Relaxed crystal structures

Co4Ga3Sn (R-3m), relaxed in r2SCAN:
{"group": "R-3m", "cell": {"a": 4.119, "c": 20.573}, "sites": [["Co", "6c", 0, 0, 0.1196], ["Co", "6c", 0, 0, 0.3725], ["Ga", "3a", 0, 0, 0], ["Ga", "6c", 0, 0, 0.2536], ["Sn", "3b", 0, 0, 0.5]]}

CrFeCo4Al2 (R-3m), relaxed in r2SCAN:
{"group": "R-3m", "cell": {"a": 4.005, "c": 19.601}, "sites": [["Cr", "3a", 0, 0, 0], ["Fe", "3b", 0, 0, 0.5], ["Co", "6c", 0, 0, 0.1257], ["Co", "6c", 0, 0, 0.3753], ["Al", "6c", 0, 0, 0.2512]]}
